Relaxed structures from a DFT study of these cases:
- a Si dangling bond (backed by one Ge, one O and one Si) with added F near the interface of HfO2/SiO2 on Si0.5Ge0.5(001) strained to Si
- a Si dangling bond (backed by one Ge, one O and one Si) near the interface of HfO2/SiO2 on Si0.5Ge0.5(001) strained to Si

They can include metastable forms and reference structures, such as a clean host or a free molecule. Learned potentials proposed many of the starting structures, and made any amorphous part.

A periodic cell (FGe40H4Hf33O130Si82, charge +1), relaxed in r2SCAN:
290
Lattice="10.8885 0 0 0 10.8885 0 1.0953 -0.3708 38.3968" pbc="T T T"
O 2.872 2.732 0.014
Si 4.066 3.84 0.136
O 8.331 8.101 0.062
Si 9.483 9.247 0.119
Si 1.994 7.035 0.215
Si 4.057 9.422 0.207
Si 1.618 1.721 0.25
Si 7.233 6.938 0.325
Si 7.512 1.784 0.403
Si 9.146 3.595 0.416
Si 0.228 8.087 1.418
Si 8.504 0.02 1.548
Si 2.853 0.073 1.479
Si 5.674 2.725 1.521
Si 3.07 5.476 1.542
Ge 5.62 8.199 1.504
Ge 0.097 2.775 1.66
Si 8.333 5.385 1.662
Si 4.283 1.356 2.888
Ge 1.606 4.176 2.929
Si 9.789 6.766 2.911
Ge 1.56 9.496 2.87
Ge 7.043 9.566 2.908
Ge 6.951 4.066 3.043
Ge 4.331 6.832 3.014
Ge 9.775 1.294 3.087
Si 5.601 -0.027 4.302
Si 2.944 2.724 4.28
Si 0.242 5.477 4.346
Si 8.408 8.143 4.273
Si 8.382 2.712 4.391
Si 2.938 8.21 4.352
Ge 0.277 10.818 4.438
Ge 5.657 5.469 4.465
Ge 7.005 1.294 5.705
Si 9.822 4.066 5.7
Ge 1.65 1.385 5.783
Ge 4.197 4.102 5.77
Ge 1.583 6.833 5.756
Ge 7.077 6.851 5.803
Si 4.299 9.531 5.771
Ge 9.691 9.477 5.771
Ge 5.567 2.645 7.103
Si 8.531 5.453 7.074
Si 2.973 0.004 7.191
Si 8.37 -0.009 7.159
Si 0.212 2.709 7.162
Si 2.902 5.486 7.199
Ge 11.071 8.145 7.218
Si 5.644 8.185 7.196
Ge 7.396 3.703 8.186
Si 9.777 1.288 8.535
Ge 1.55 4.109 8.572
Si 4.228 6.863 8.577
Ge 7.024 9.546 8.591
Ge 1.575 9.552 8.604
Ge 4.26 1.373 8.664
Ge 9.688 6.796 8.671
F 6.569 4.906 9.514
Ge 5.673 0.019 10.05
Si 11.033 -0.042 9.989
Si 8.452 2.583 9.979
Si 2.933 2.829 10.007
Si 2.925 8.2 10.014
Ge 11.085 5.442 10.065
Si 8.332 8.207 10.055
Si 5.342 5.756 10.304
Ge 1.516 1.411 11.255
Ge 9.582 4.114 11.397
Ge 4.269 9.565 11.448
Ge 7.011 1.403 11.505
Si 4.198 4.142 11.544
Ge 1.558 6.877 11.452
Si 9.662 9.56 11.467
Ge 6.92 6.984 11.551
Si 2.884 0.132 12.671
Ge 11.002 2.689 12.716
Si 8.244 5.497 12.837
Si 11.027 8.212 12.83
Si 8.313 -0.018 12.948
Si 5.609 2.784 12.895
Si 2.898 5.556 12.905
Ge 5.625 8.321 13.046
Ge 1.481 4.105 14.071
Ge 1.594 9.633 14.06
Si 4.216 1.353 14.169
Si 9.65 6.848 14.18
Ge 9.729 1.325 14.275
Ge 6.934 4.148 14.346
Ge 4.174 6.925 14.426
Ge 7.016 9.628 14.594
Si 2.609 2.541 15.395
Si 10.838 5.258 15.397
Si 0.519 0.21 15.541
Si 8.666 2.996 15.526
Si 3.239 8.835 15.575
Si 5.009 10.518 15.593
Si 5.807 5.801 15.685
Si 8.231 7.869 15.802
O 1.557 1.409 15.931
O 9.754 4.146 15.984
O 7.018 6.818 16.078
H 0.714 5.921 16.474
O 3.078 3.33 16.73
O 8.136 2.211 16.846
O 11.173 10.29 16.943
H 5.186 0.158 16.976
O 2.457 8.705 17.027
O 5.101 5.441 17.095
O 8.931 8.071 17.269
Si 1.258 9.39 17.91
O 6.469 3.573 18.236
Si 2.591 3.382 18.284
O 10.03 5.906 18.334
Si 7.847 2.729 18.361
O 1.065 3.979 18.369
Si 5.305 4.663 18.493
Si 9.786 7.494 18.543
O 11.216 8.248 18.566
O 9.231 3.464 18.819
O 2.681 1.893 18.876
O 3.815 4.214 18.977
Si 10.508 4.486 18.984
O 1.95 10.271 19.065
O 7.433 1.508 19.302
O 5.942 5.593 19.648
Si 2.081 0.784 19.877
O 8.992 7.745 19.956
O 0.588 1.324 20.238
O 6.689 10.07 20.311
O 10.753 4.725 20.548
Si 7.549 0.546 20.588
O 9.153 0.278 20.736
O 2.964 0.605 21.207
Si 6.412 5.197 21.154
Si 10.4 1.051 21.389
O 7.859 4.533 21.388
Si 9.214 8.001 21.554
Hf 6.022 8.809 21.656
O 5.313 4.156 21.774
O 6.419 6.671 21.849
O 10.402 8.953 21.881
O 7.109 1.206 21.984
O 3.283 5.759 21.987
O 10.039 2.428 22.238
Hf 9.739 4.473 22.167
O 4.17 8.234 22.196
O 9.341 6.588 22.399
O 7.887 8.59 22.393
O 2.878 3.146 22.502
Si 3.916 4.369 22.527
O 1.573 7.696 22.47
O 11.041 0.28 22.663
Si 3.038 7.188 22.692
O 5.404 10.291 22.907
Hf 3.18 1.038 23.129
Hf 0.713 9.233 23.441
O 11.32 4.822 23.469
O 2.601 9.958 23.608
Hf 7.612 6.652 23.673
Hf 6.604 0.852 23.875
O 4.933 1.969 23.919
O 1.609 1.81 24.055
O 6.499 5.018 24.14
O 3.864 4.609 24.18
Hf 10.455 1.537 24.294
O 8.431 1.984 24.338
O 8.887 4.87 24.272
O 3.373 7.215 24.367
O 5.905 7.628 24.364
Hf 1.87 3.827 24.497
Hf 4.457 9.2 24.456
O 11.491 7.827 24.978
Hf 10.46 6.032 25.063
O 8.768 7.46 25.118
O 10.661 10.595 25.057
O 6.246 10.147 25.219
Hf 7.528 3.611 25.336
Hf 5.068 5.929 25.307
O 3.742 0.336 25.376
O 11.025 3.079 25.581
O 1.41 5.48 25.792
O 6.607 1.671 25.88
Hf 4.571 2.202 26.055
O 2.742 3.007 26.219
O 5.615 4.014 26.249
Hf 2.183 7.317 26.33
O 3.743 8.773 26.356
O 6.734 6.266 26.64
O 3.789 6.026 26.829
O 8.629 9.767 26.85
O 9.819 5.989 26.936
Hf 6.842 -0.254 27.086
Hf 8.327 7.585 27.112
Hf 10.548 10.415 27.11
O 1.481 0.772 27.167
O 8.026 3.752 27.227
O 1.306 9.114 27.19
Hf 3.045 10.472 27.228
O 9.952 1.449 27.346
Hf 0.966 2.712 27.476
O 4.719 0.878 27.675
O 6.527 8.799 27.877
Hf 6.538 4.909 28.211
O 9.999 7.938 28.347
O 1.97 6.897 28.392
O 7.298 1.122 28.516
O 10.419 3.905 28.525
O 2.271 3.784 28.638
Hf 8.905 2.487 28.694
O 4.935 3.649 28.764
Hf 3.404 5.468 28.808
O 8.05 6.164 28.871
Hf 9.982 5.846 29.073
O 5.253 6.374 29.166
O 2.795 9.713 29.185
O 10.649 10.328 29.194
Hf 0.861 8.505 29.297
Hf 5.63 1.871 29.521
O 0.958 1.859 29.666
O 7.328 3.461 29.722
Hf 5.802 8.311 29.707
O 5.441 10.463 29.971
O 3.764 1.492 30.219
O 11.097 6.928 30.438
Hf 2.393 2.957 30.514
O 9.308 1.872 30.592
O 2.943 5.103 30.699
O 7.418 8.188 30.689
Hf 3.64 10.347 30.833
Hf 10.932 0.482 30.901
O 9.566 4.655 31.058
O 4.434 8.451 31.204
O 0.95 9.351 31.206
O 5.886 2.49 31.556
Hf 7.961 3.229 31.708
O 1.98 0.845 31.921
O 1.091 3.678 31.964
Si 10.611 4.49 32.269
Si 7.743 8.393 32.256
O 3.535 3.368 32.389
O 7.11 4.914 32.395
O 9.202 7.833 32.534
Hf 11.194 7.854 32.451
O 9.914 0.08 32.593
O 2.424 7.2 32.578
O 7.489 9.941 32.625
Si 4.865 2.587 32.827
Hf 2.545 5.172 32.767
O 11.265 5.799 32.941
O 7.838 1.696 32.954
O 3.25 9.824 33.014
O 6.531 7.579 33.075
Si 8.439 0.233 33.231
O 4.295 1.107 33.212
Si 2.784 0.461 33.303
O 4.757 5.928 33.259
Hf 4.09 7.938 33.265
O 9.8 3.561 33.369
Si 6.407 5.925 33.404
O 5.475 3.307 34.162
O 11.237 8.701 34.252
O 1.962 0.76 34.626
O 2.468 5.177 34.736
O 7.219 5.825 34.822
O 8.3 0.045 34.858
Si 10.018 3.413 35.024
O 3.453 7.599 35.133
O 11.541 2.861 35.387
O 8.824 2.494 35.578
O 9.684 4.895 35.565
O 9.296 7.449 35.573
Si 1.992 1.939 35.743
O 3.522 2.527 35.655
Si 5.149 2.78 35.681
Si 2.479 6.434 35.745
Si 10.797 8.117 35.677
O 6.228 1.549 35.828
Si 8.53 6.034 35.765
Si 7.841 1.224 35.856
O 11.863 6.962 36.063
O 5.49 3.776 36.937
O 10.85 9.199 36.929
O 1.906 1.238 37.209
O 2.912 5.861 37.214
O 7.929 5.932 37.278
O 8.17 0.758 37.365
H 5.763 9.607 37.368
H 10.728 3.658 37.491
O 4.026 7.938 38.195

A periodic cell (FGe40H4Hf33O130Si82, net moment 1 μB), relaxed in r2SCAN:
290
Lattice="10.8885 0 0 0 10.8885 0 1.0953 -0.3708 38.3968" pbc="T T T"
O 8.3 8.112 0.038
Si 4.029 3.857 0.148
Si 9.449 9.259 0.128
Si 1.96 7.044 0.233
Si 4.026 9.428 0.219
Si 1.59 1.734 0.258
Si 7.201 6.953 0.332
Si 7.476 1.795 0.421
Si 9.113 3.605 0.43
Si 0.189 8.098 1.43
Si 2.822 0.085 1.488
Si 5.638 2.745 1.53
Ge 5.591 8.212 1.52
Si 8.465 0.028 1.563
Si 3.019 5.48 1.568
Ge 0.068 2.785 1.672
Si 8.296 5.399 1.671
Si 4.244 1.381 2.894
Si 9.745 6.782 2.922
Ge 1.522 9.51 2.873
Ge 7.005 9.584 2.931
Ge 1.55 4.188 2.966
Ge 4.304 6.833 3.02
Ge 9.74 1.304 3.097
Ge 6.916 4.081 3.057
Si 5.571 0.019 4.318
Si 2.91 2.738 4.308
Si 8.363 8.148 4.297
Si 8.353 2.726 4.415
Si 0.156 5.479 4.385
Si 2.908 8.224 4.351
Ge 5.627 5.483 4.497
Ge 0.242 10.827 4.458
Ge 6.971 1.332 5.735
Ge 1.543 6.84 5.732
Ge 1.602 1.403 5.803
Ge 4.184 4.087 5.801
Si 9.726 4.091 5.773
Ge 7.051 6.863 5.836
Ge 9.659 9.486 5.789
Si 4.263 9.563 5.751
Si 2.939 0.011 7.194
Si 8.339 0.016 7.186
Ge 5.605 2.693 7.175
Si 11.047 2.725 7.189
Si 8.39 5.402 7.203
Si 2.85 5.491 7.186
Ge 11.063 8.149 7.226
Si 5.567 8.206 7.187
Si 9.702 1.349 8.569
Ge 4.245 1.375 8.634
Ge 7.007 4.006 8.595
Ge 1.544 4.094 8.578
Si 4.173 6.832 8.56
Ge 7.008 9.539 8.589
Ge 1.55 9.564 8.603
Ge 9.687 6.797 8.652
F 6.808 6.677 8.784
Si 5.74 5.602 9.859
Si 11.016 -0.001 9.982
Si 8.351 2.654 9.998
Si 2.981 2.849 10.024
Si 2.906 8.181 9.993
Ge 5.676 0.034 10.051
Ge 11.085 5.443 10.072
Si 8.36 8.207 10.086
Ge 1.572 1.392 11.228
Ge 9.616 4.077 11.409
Si 4.396 4.207 11.381
Ge 4.304 9.508 11.409
Ge 7.031 1.383 11.531
Ge 6.989 6.825 11.494
Ge 1.587 6.853 11.453
Si 9.701 9.561 11.46
Si 2.932 0.096 12.659
Ge 11.061 2.653 12.713
Si 3.009 5.505 12.81
Si 11.06 8.199 12.83
Si 8.345 -0.048 12.944
Si 5.615 2.782 12.87
Si 8.322 5.465 12.887
Ge 5.67 8.198 12.97
Ge 1.568 4.09 14.014
Ge 1.631 9.614 14.052
Si 4.258 1.33 14.156
Si 9.72 6.829 14.207
Ge 9.762 1.3 14.259
Ge 6.969 4.108 14.344
Ge 4.199 6.884 14.395
Ge 7.038 9.549 14.522
Si 2.646 2.52 15.377
Si 10.928 5.223 15.382
Si 0.556 0.199 15.532
Si 8.721 2.979 15.52
Si 5.058 10.47 15.548
Si 3.275 8.8 15.557
Si 5.847 5.776 15.669
Si 8.264 7.839 15.794
O 1.577 1.409 15.933
O 9.836 4.11 15.971
O 7.061 6.78 16.094
H 0.805 5.842 16.485
O 3.104 3.311 16.725
H 5.275 0.077 16.938
O 8.201 2.203 16.858
O 11.217 10.281 16.943
O 2.501 8.688 17.027
O 5.128 5.428 17.086
O 8.948 8.069 17.277
Si 1.299 9.373 17.897
O 6.511 3.57 18.241
Si 2.625 3.365 18.272
O 10.065 5.902 18.334
Si 7.888 2.727 18.356
O 1.102 3.966 18.392
Si 5.335 4.653 18.477
Si 9.816 7.491 18.531
O 11.248 8.241 18.567
O 9.264 3.464 18.844
O 2.709 1.878 18.879
O 3.851 4.191 18.973
Si 10.544 4.484 18.982
O 1.981 10.25 19.072
O 7.468 1.51 19.308
O 5.957 5.583 19.646
Si 2.102 0.768 19.868
O 9.026 7.736 19.958
O 0.607 1.308 20.233
O 6.705 10.074 20.315
Si 7.568 0.549 20.589
O 10.776 4.734 20.553
O 9.168 0.269 20.756
O 2.976 0.602 21.211
Si 6.418 5.192 21.151
Si 10.423 1.046 21.387
O 7.866 4.536 21.407
Si 9.23 7.995 21.551
Hf 6.034 8.806 21.647
O 5.321 4.154 21.781
O 6.419 6.666 21.85
O 10.404 8.957 21.901
O 7.12 1.209 21.985
O 3.291 5.761 21.992
O 10.058 2.425 22.237
Hf 9.755 4.473 22.157
O 4.18 8.236 22.209
O 9.357 6.586 22.408
O 7.894 8.578 22.385
O 2.881 3.149 22.506
Si 3.922 4.369 22.528
O 1.582 7.698 22.476
O 11.07 0.284 22.666
Si 3.047 7.189 22.696
O 5.424 10.283 22.907
Hf 3.182 1.041 23.127
Hf 0.723 9.236 23.447
O 11.326 4.822 23.475
O 2.614 9.959 23.615
Hf 7.618 6.644 23.666
Hf 6.611 0.853 23.871
O 4.938 1.966 23.916
O 1.618 1.815 24.064
O 6.504 5.016 24.146
O 3.871 4.608 24.184
Hf 10.464 1.541 24.289
O 8.439 1.986 24.339
O 8.893 4.87 24.279
O 3.379 7.213 24.372
O 5.913 7.624 24.369
Hf 1.876 3.831 24.503
Hf 4.468 9.198 24.453
O 11.495 7.831 24.984
Hf 10.463 6.036 25.063
O 8.766 7.46 25.118
O 10.663 10.6 25.059
O 6.25 10.15 25.222
Hf 7.535 3.612 25.338
Hf 5.073 5.93 25.311
O 3.747 0.341 25.381
O 11.028 3.079 25.585
O 1.412 5.483 25.797
O 6.613 1.674 25.879
Hf 4.575 2.204 26.052
O 2.748 3.011 26.226
O 5.62 4.016 26.255
Hf 2.188 7.32 26.335
O 3.747 8.777 26.356
O 6.733 6.273 26.648
O 3.792 6.028 26.833
O 9.821 5.995 26.936
O 8.631 9.771 26.851
Hf 6.846 -0.245 27.087
Hf 8.328 7.588 27.112
Hf 10.55 10.42 27.113
O 1.483 0.776 27.169
O 8.028 3.759 27.231
O 1.309 9.12 27.193
Hf 3.048 10.476 27.228
O 9.952 1.453 27.354
Hf 0.967 2.715 27.482
O 4.721 0.886 27.678
O 6.524 8.812 27.88
Hf 6.539 4.914 28.215
O 10.002 7.946 28.347
O 1.975 6.905 28.396
O 7.297 1.131 28.519
O 10.42 3.912 28.526
O 2.27 3.791 28.641
Hf 8.906 2.494 28.7
O 4.934 3.662 28.77
Hf 3.407 5.471 28.815
O 8.051 6.172 28.873
Hf 9.983 5.853 29.076
O 5.254 6.383 29.171
O 2.797 9.722 29.189
O 10.648 10.334 29.196
Hf 0.862 8.511 29.302
Hf 5.628 1.879 29.527
O 0.953 1.865 29.666
O 7.327 3.468 29.725
Hf 5.794 8.322 29.71
O 5.44 10.48 29.98
O 3.758 1.505 30.216
O 11.098 6.934 30.437
Hf 2.385 2.966 30.52
O 9.308 1.881 30.595
O 2.937 5.11 30.701
O 7.41 8.197 30.687
Hf 3.637 10.36 30.84
Hf 10.927 0.489 30.906
O 9.562 4.667 31.054
O 4.428 8.465 31.206
O 0.942 9.359 31.21
O 5.875 2.505 31.558
Hf 7.955 3.241 31.715
O 1.973 0.855 31.919
O 1.08 3.687 31.966
Si 10.601 4.5 32.271
Si 7.735 8.398 32.257
O 3.523 3.375 32.391
O 7.097 4.926 32.388
O 9.195 7.836 32.524
Hf 11.187 7.865 32.463
O 9.904 0.09 32.595
O 2.415 7.21 32.578
O 7.485 9.947 32.625
Si 4.855 2.598 32.832
Hf 2.536 5.181 32.776
O 7.826 1.7 32.943
O 11.257 5.808 32.942
O 3.238 9.834 33.014
O 6.521 7.587 33.072
Si 8.429 0.241 33.236
O 4.287 1.113 33.202
Si 2.774 0.471 33.306
O 4.745 5.939 33.255
Hf 4.079 7.948 33.275
O 9.78 3.575 33.365
Si 6.395 5.933 33.404
O 5.461 3.319 34.165
O 11.215 8.718 34.253
O 1.945 0.771 34.622
O 2.461 5.191 34.737
O 7.204 5.832 34.818
O 8.28 0.059 34.859
Si 10 3.426 35.028
O 3.439 7.608 35.133
O 11.524 2.872 35.373
O 3.502 2.537 35.639
O 8.8 2.506 35.563
O 9.666 4.909 35.559
O 9.276 7.46 35.559
Si 1.973 1.949 35.747
Si 5.129 2.795 35.691
Si 10.774 8.132 35.683
O 6.209 1.563 35.825
Si 8.511 6.047 35.772
Si 2.462 6.445 35.755
Si 7.822 1.237 35.865
O 11.843 6.973 36.043
O 5.461 3.793 36.94
O 10.829 9.208 36.931
O 1.883 1.249 37.205
O 2.883 5.874 37.22
O 7.903 5.946 37.275
O 8.153 0.774 37.367
H 5.723 9.608 37.372
H 10.682 3.649 37.492
O 3.999 7.939 38.2
O 3.936 2.373 38.389

A periodic cell (FGe40H4Hf33O130Si82, net moment 1 μB), relaxed in r2SCAN:
290
Lattice="10.8885 0 0 0 10.8885 0 1.0953 -0.3708 38.3968" pbc="T T T"
O 8.308 8.128 0.045
Si 9.457 9.277 0.129
Si 4.025 3.869 0.151
Si 1.97 7.054 0.228
Si 4.034 9.437 0.207
Si 1.587 1.743 0.26
Si 7.204 6.974 0.335
Si 7.478 1.814 0.416
Si 9.112 3.623 0.421
Si 0.206 8.114 1.423
Si 2.827 0.088 1.477
Si 5.641 2.763 1.528
Ge 5.597 8.236 1.525
Si 8.47 0.053 1.563
Si 3.015 5.492 1.575
Ge 0.062 2.803 1.668
Si 8.297 5.413 1.666
Si 4.247 1.387 2.877
Si 9.758 6.795 2.903
Ge 1.535 9.522 2.878
Ge 7.014 9.611 2.931
Ge 1.541 4.197 2.971
Ge 4.31 6.848 3.018
Ge 9.738 1.331 3.105
Ge 6.911 4.106 3.059
Si 5.58 0.052 4.32
Si 2.909 2.733 4.285
Si 8.395 8.175 4.268
Si 8.342 2.75 4.428
Si 0.143 5.493 4.389
Si 2.916 8.232 4.366
Ge 0.249 -0.039 4.454
Ge 5.621 5.501 4.51
Ge 1.523 6.856 5.737
Ge 1.604 1.421 5.802
Ge 6.964 1.366 5.765
Ge 4.145 4.087 5.786
Si 9.71 4.112 5.798
Ge 7.072 6.928 5.81
Ge 9.665 9.51 5.779
Si 4.263 9.608 5.751
Si 2.937 0.032 7.203
Si 8.357 0.036 7.181
Si 11.045 2.734 7.194
Ge 5.615 2.754 7.206
Si 2.804 5.501 7.19
Si 8.379 5.455 7.214
Ge 11.063 8.183 7.226
Si 5.615 8.307 7.172
F 5.485 5.658 7.43
Si 4.42 6.679 8.444
Si 9.726 1.339 8.57
Ge 4.27 1.385 8.634
Ge 1.522 4.106 8.589
Ge 9.697 6.807 8.649
Ge 1.611 9.523 8.615
Ge 7.027 9.577 8.597
Ge 7.031 4.079 8.668
Si 3.033 8.083 9.916
Si 11.033 -0.044 9.972
Si 8.384 2.653 10.008
Si 2.95 2.819 10.01
Si 8.349 8.197 10.047
Ge 5.671 0.034 10.068
Si 5.616 5.425 10.102
Ge 11.079 5.451 10.089
Ge 1.563 1.361 11.241
Ge 9.638 4.062 11.428
Ge 6.993 6.805 11.438
Ge 1.628 6.869 11.416
Ge 4.291 9.481 11.39
Ge 7.047 1.377 11.529
Si 4.303 4.096 11.506
Si 9.695 9.531 11.452
Si 2.939 0.071 12.66
Ge 11.069 2.634 12.729
Si 2.971 5.508 12.846
Si 11.073 8.176 12.812
Si 8.349 -0.066 12.94
Si 5.635 2.727 12.919
Si 8.325 5.459 12.863
Ge 5.676 8.184 12.934
Ge 1.562 4.068 14.045
Ge 1.626 9.6 14.05
Si 4.256 1.291 14.18
Si 9.722 6.815 14.193
Ge 9.759 1.282 14.267
Ge 6.975 4.113 14.341
Ge 4.215 6.876 14.387
Ge 7.041 9.518 14.507
Si 2.651 2.498 15.393
Si 10.916 5.212 15.386
Si 0.555 0.183 15.536
Si 8.716 2.971 15.52
Si 3.271 8.78 15.552
Si 5.063 10.429 15.552
Si 5.849 5.769 15.674
Si 8.271 7.823 15.788
O 1.576 1.391 15.945
O 9.827 4.1 15.981
O 7.069 6.766 16.1
H 0.786 5.85 16.483
O 3.114 3.289 16.738
H 5.295 0.024 16.944
O 8.184 2.198 16.855
O 11.216 10.26 16.944
O 2.502 8.667 17.026
O 5.124 5.423 17.087
O 8.959 8.059 17.268
Si 1.303 9.357 17.898
O 6.506 3.567 18.246
Si 2.624 3.356 18.282
O 10.06 5.891 18.335
Si 7.881 2.72 18.356
O 1.099 3.956 18.39
Si 5.33 4.65 18.481
Si 9.817 7.482 18.53
O 11.253 8.227 18.572
O 9.261 3.452 18.841
O 2.709 1.873 18.895
O 3.846 4.191 18.98
Si 10.54 4.474 18.981
O 1.987 10.24 19.067
O 7.461 1.503 19.306
O 5.953 5.584 19.647
Si 2.098 0.755 19.873
O 9.024 7.732 19.954
O 0.601 1.29 20.233
O 6.696 10.07 20.317
Si 7.56 0.545 20.59
O 10.774 4.722 20.552
O 9.159 0.264 20.761
O 2.968 0.588 21.218
Si 6.416 5.189 21.151
Si 10.416 1.039 21.389
O 7.863 4.533 21.404
Si 9.228 7.992 21.548
Hf 6.029 8.802 21.65
O 5.318 4.151 21.781
O 6.416 6.663 21.851
O 10.403 8.952 21.898
O 7.111 1.208 21.984
O 3.288 5.758 21.993
O 10.055 2.42 22.236
Hf 9.752 4.468 22.157
O 4.175 8.233 22.206
O 9.354 6.582 22.404
O 7.893 8.575 22.383
O 2.879 3.145 22.507
Si 3.919 4.366 22.529
O 1.578 7.693 22.479
O 11.061 0.279 22.67
Si 3.044 7.186 22.697
O 5.419 10.281 22.909
Hf 3.179 1.037 23.132
Hf 0.719 9.232 23.448
O 11.322 4.819 23.474
O 2.609 9.954 23.619
Hf 7.617 6.643 23.665
Hf 6.607 0.852 23.872
O 4.935 1.966 23.918
O 1.613 1.813 24.065
O 6.501 5.015 24.146
O 3.868 4.605 24.185
Hf 10.46 1.539 24.292
O 8.435 1.985 24.338
O 8.89 4.869 24.278
O 3.377 7.211 24.373
O 5.911 7.624 24.366
Hf 1.873 3.829 24.503
Hf 4.465 9.197 24.455
O 11.492 7.829 24.986
Hf 10.46 6.034 25.064
O 8.764 7.46 25.117
O 10.659 10.598 25.062
O 6.245 10.151 25.224
Hf 7.532 3.612 25.338
Hf 5.07 5.93 25.31
O 3.742 0.342 25.38
O 11.025 3.079 25.586
O 1.41 5.482 25.796
O 6.61 1.674 25.88
Hf 4.572 2.205 26.053
O 2.744 3.01 26.227
O 5.617 4.017 26.255
Hf 2.184 7.32 26.336
O 3.743 8.777 26.357
O 6.73 6.275 26.646
O 3.79 6.029 26.833
O 9.818 5.997 26.936
O 8.626 9.773 26.851
Hf 6.841 -0.243 27.089
Hf 8.325 7.591 27.111
Hf 10.546 10.419 27.116
O 1.479 0.776 27.17
O 8.025 3.761 27.23
O 1.307 9.121 27.193
Hf 3.044 10.477 27.228
O 9.948 1.454 27.354
Hf 0.964 2.716 27.483
O 4.718 0.888 27.677
O 6.52 8.813 27.881
Hf 6.537 4.917 28.215
O 10 7.95 28.343
O 1.972 6.906 28.395
O 7.293 1.134 28.52
O 10.417 3.915 28.526
O 2.267 3.793 28.642
Hf 8.903 2.497 28.701
O 4.931 3.665 28.77
Hf 3.405 5.473 28.815
O 8.049 6.176 28.871
Hf 9.981 5.856 29.076
O 5.252 6.386 29.171
O 2.794 9.725 29.189
O 10.645 10.337 29.198
Hf 0.86 8.514 29.302
Hf 5.624 1.883 29.529
O 0.95 1.868 29.666
O 7.324 3.472 29.725
Hf 5.79 8.326 29.711
O 5.437 10.484 29.981
O 3.754 1.509 30.217
O 11.094 6.939 30.436
Hf 2.381 2.97 30.521
O 9.305 1.886 30.596
O 2.933 5.114 30.701
O 7.407 8.203 30.687
Hf 3.633 10.365 30.84
Hf 10.924 0.493 30.908
O 9.559 4.673 31.053
O 4.424 8.469 31.205
O 0.942 9.364 31.21
O 5.871 2.513 31.559
Hf 7.952 3.248 31.715
O 1.97 0.861 31.92
O 1.075 3.692 31.966
Si 10.597 4.507 32.271
Si 7.733 8.405 32.257
O 3.519 3.381 32.392
O 7.095 4.933 32.39
O 9.193 7.843 32.524
Hf 11.185 7.872 32.464
O 9.901 0.095 32.596
O 2.413 7.216 32.577
O 7.482 9.953 32.625
Si 4.852 2.605 32.834
Hf 2.532 5.187 32.776
O 7.823 1.707 32.942
O 11.254 5.815 32.941
O 3.236 9.841 33.014
O 6.519 7.593 33.072
Si 8.426 0.248 33.237
O 4.285 1.12 33.203
Si 2.771 0.479 33.308
O 4.743 5.946 33.257
Hf 4.076 7.954 33.276
O 9.775 3.585 33.365
Si 6.393 5.94 33.406
O 5.457 3.328 34.166
O 11.215 8.727 34.252
O 1.943 0.779 34.623
O 2.455 5.199 34.737
O 7.202 5.841 34.82
O 8.274 0.068 34.859
Si 9.995 3.436 35.029
O 3.434 7.616 35.132
O 11.52 2.881 35.372
O 3.498 2.548 35.639
O 8.795 2.516 35.562
O 9.661 4.92 35.561
O 9.275 7.472 35.558
Si 1.969 1.959 35.747
Si 5.125 2.806 35.693
Si 10.773 8.144 35.684
O 6.204 1.573 35.827
Si 8.509 6.06 35.774
Si 2.458 6.453 35.755
Si 7.817 1.247 35.865
O 11.839 6.983 36.044
O 5.454 3.806 36.942
O 10.83 9.223 36.93
O 1.879 1.26 37.206
O 2.88 5.88 37.218
O 7.902 5.969 37.277
O 8.151 0.785 37.366
H 5.733 9.618 37.361
H 10.685 3.667 37.485
O 4.023 7.935 38.185
O 3.934 2.383 38.393
